Relaxed surfaces of Sc2GeTe4 (C2/m)

Miller indices refer to the conventional cell with roughly a = 13.8 Å, b = 4.2 Å, c = 7.2 Å, beta = 100.0°. A slab's termination, or an adsorbate's site, needn't be the most stable one. Unless it was free, the lattice is the bulk crystal's, which may come from another functional.

A (100) slab (4 Ge, 8 Sc and 16 Te atoms), relaxed in RPBE:
28
Lattice="7.3099 0 0 0 8.4356 0 0 0 29.2154" pbc="T T F"
Ge 0.097 0 8.016
Te 4.953 0 9.289
Te 1.284 2.127 9.3
Te 1.284 6.308 9.3
Te 4.926 4.218 9.364
Sc 6.125 2.143 10.964
Sc 6.125 6.293 10.964
Sc 2.42 0 11.072
Sc 2.656 4.218 11.184
Te 0.067 0 12.776
Te 3.72 2.053 12.753
Te 0.136 4.218 12.78
Te 3.72 6.383 12.753
Ge 1.312 2.111 14.608
Ge 1.312 6.325 14.608
Te 2.556 0 16.439
Te 2.487 4.218 16.435
Te 6.213 2.053 16.462
Te 6.213 6.383 16.462
Sc 7.277 4.218 18.032
Sc 0.203 0 18.143
Sc 3.808 2.143 18.251
Sc 3.808 6.293 18.251
Te 4.98 0 19.927
Te 1.339 2.127 19.916
Te 5.007 4.218 19.851
Te 1.339 6.308 19.916
Ge 2.526 0 21.2

A (100) slab with C added as an adsorbate (1 C, 4 Ge, 8 Sc and 16 Te atoms), relaxed in RPBE with the first 23 atoms held:
29
Lattice="7.3099 0 0 0 8.4356 0 0 0 29.2154" pbc="T T F"
Ge 0.097 0 6.766
Te 4.953 0 8.039
Te 1.284 2.127 8.05
Te 1.284 6.308 8.05
Te 4.926 4.218 8.114
Sc 6.125 2.143 9.714
Sc 6.125 6.293 9.714
Sc 2.42 0 9.822
Sc 2.656 4.218 9.934
Te 0.067 0 11.526
Te 3.72 2.053 11.503
Te 0.136 4.218 11.53
Te 3.72 6.383 11.503
Ge 1.312 2.111 13.358
Ge 1.312 6.325 13.358
Te 2.556 0 15.189
Te 6.213 2.053 15.212
Te 2.487 4.218 15.185
Te 6.213 6.383 15.212
Sc 7.277 4.218 16.782
Sc 0.203 0 16.893
Sc 3.808 2.143 17.001
Sc 3.808 6.293 17.001
Te 4.97 4.195 18.602
Te 1.494 6.063 18.632
Te 4.748 0.191 18.921
C 6.915 0.406 18.915
Te 1.006 2.176 18.959
Ge 0.752 8.15 20.362

A (100) slab with C added as an adsorbate (1 C, 4 Ge, 8 Sc and 16 Te atoms), relaxed in RPBE with the first 23 atoms held:
29
Lattice="7.3099 0 0 0 8.4356 0 0 0 29.2154" pbc="T T F"
Ge 0.097 0 6.766
Te 4.953 0 8.039
Te 1.284 2.127 8.05
Te 1.284 6.308 8.05
Te 4.926 4.218 8.114
Sc 6.125 2.143 9.714
Sc 6.125 6.293 9.714
Sc 2.42 0 9.822
Sc 2.656 4.218 9.934
Te 0.067 0 11.526
Te 3.72 2.053 11.503
Te 0.136 4.218 11.53
Te 3.72 6.383 11.503
Ge 1.312 2.111 13.358
Ge 1.312 6.325 13.358
Te 2.556 0 15.189
Te 6.213 2.053 15.212
Te 2.487 4.218 15.185
Te 6.213 6.383 15.212
Sc 7.277 4.218 16.782
Sc 0.203 0 16.893
Sc 3.808 2.143 17.001
Sc 3.808 6.293 17.001
Te 4.977 4.216 18.6
Te 1.404 2.249 18.712
Te 1.436 6.18 18.698
C 6.721 0.031 18.906
Te 4.632 0.026 19.053
Ge 0.792 8.427 20.323

A (100) slab with C added as an adsorbate (1 C, 4 Ge, 8 Sc and 16 Te atoms), relaxed in RPBE with the first 23 atoms held:
29
Lattice="7.3099 0 0 0 8.4356 0 0 0 29.2154" pbc="T T F"
Ge 0.097 0 6.766
Te 4.953 0 8.039
Te 1.284 2.127 8.05
Te 1.284 6.308 8.05
Te 4.926 4.218 8.114
Sc 6.125 2.143 9.714
Sc 6.125 6.293 9.714
Sc 2.42 0 9.822
Sc 2.656 4.218 9.934
Te 0.067 0 11.526
Te 3.72 2.053 11.503
Te 0.136 4.218 11.53
Te 3.72 6.383 11.503
Ge 1.312 2.111 13.358
Ge 1.312 6.325 13.358
Te 2.556 0 15.189
Te 6.213 2.053 15.212
Te 2.487 4.218 15.185
Te 6.213 6.383 15.212
Sc 7.277 4.218 16.782
Sc 0.203 0 16.893
Sc 3.808 2.143 17.001
Sc 3.808 6.293 17.001
C 3.332 4.22 17.413
Te 1.285 2.1 18.701
Te 5.184 4.217 18.685
Te 1.283 6.327 18.699
Te 5.022 0.005 18.758
Ge 2.547 8.429 19.933

A (100) slab with C added as an adsorbate (1 C, 4 Ge, 8 Sc and 16 Te atoms), relaxed in RPBE with the first 23 atoms held:
29
Lattice="7.3099 0 0 0 8.4356 0 0 0 29.2154" pbc="T T F"
Ge 0.097 0 6.766
Te 4.953 0 8.039
Te 1.284 2.127 8.05
Te 1.284 6.308 8.05
Te 4.926 4.218 8.114
Sc 6.125 2.143 9.714
Sc 6.125 6.293 9.714
Sc 2.42 0 9.822
Sc 2.656 4.218 9.934
Te 0.067 0 11.526
Te 3.72 2.053 11.503
Te 0.136 4.218 11.53
Te 3.72 6.383 11.503
Ge 1.312 2.111 13.358
Ge 1.312 6.325 13.358
Te 2.556 0 15.189
Te 6.213 2.053 15.212
Te 2.487 4.218 15.185
Te 6.213 6.383 15.212
Sc 7.277 4.218 16.782
Sc 0.203 0 16.893
Sc 3.808 2.143 17.001
Sc 3.808 6.293 17.001
C 2.11 4.84 17.378
Te 5.071 4.198 18.638
Te 5.006 0.027 18.693
Te 1.38 2.072 18.718
Te 1.153 6.368 18.717
Ge 2.607 8.431 19.943

A (100) slab with C added as an adsorbate (1 C, 4 Ge, 8 Sc and 16 Te atoms), relaxed in RPBE with the first 23 atoms held:
29
Lattice="7.3099 0 0 0 8.4356 0 0 0 29.2154" pbc="T T F"
Ge 0.097 0 6.766
Te 4.953 0 8.039
Te 1.284 2.127 8.05
Te 1.284 6.308 8.05
Te 4.926 4.218 8.114
Sc 6.125 2.143 9.714
Sc 6.125 6.293 9.714
Sc 2.42 0 9.822
Sc 2.656 4.218 9.934
Te 0.067 0 11.526
Te 3.72 2.053 11.503
Te 0.136 4.218 11.53
Te 3.72 6.383 11.503
Ge 1.312 2.111 13.358
Ge 1.312 6.325 13.358
Te 2.556 0 15.189
Te 6.213 2.053 15.212
Te 2.487 4.218 15.185
Te 6.213 6.383 15.212
Sc 7.277 4.218 16.782
Sc 0.203 0 16.893
Sc 3.808 2.143 17.001
Sc 3.808 6.293 17.001
C 1.92 6.924 18.17
Te 5.108 0.055 18.641
Te 4.915 4.215 18.645
Te 1.417 2.162 18.702
Te 0.766 5.546 19.222
Ge 2.488 8.163 19.646

A (100) slab (4 Ge, 8 Sc and 16 Te atoms), relaxed in RPBE with the first 23 atoms held:
28
Lattice="7.3099 0 0 0 8.4356 0 0 0 29.2154" pbc="T T F"
Ge 0.097 0 6.766
Te 4.953 0 8.039
Te 1.284 2.127 8.05
Te 1.284 6.308 8.05
Te 4.926 4.218 8.114
Sc 6.125 2.143 9.714
Sc 6.125 6.293 9.714
Sc 2.42 0 9.822
Sc 2.656 4.218 9.934
Te 0.067 0 11.526
Te 3.72 2.053 11.503
Te 0.136 4.218 11.53
Te 3.72 6.383 11.503
Ge 1.312 2.111 13.358
Ge 1.312 6.325 13.358
Te 2.556 0 15.189
Te 6.213 2.053 15.212
Te 2.487 4.218 15.185
Te 6.213 6.383 15.212
Sc 7.277 4.218 16.782
Sc 0.203 0 16.893
Sc 3.808 2.143 17.001
Sc 3.808 6.293 17.001
Te 4.941 4.22 18.596
Te 1.343 2.135 18.701
Te 1.339 6.269 18.69
Te 4.978 8.432 18.696
Ge 0.165 8.409 20.031
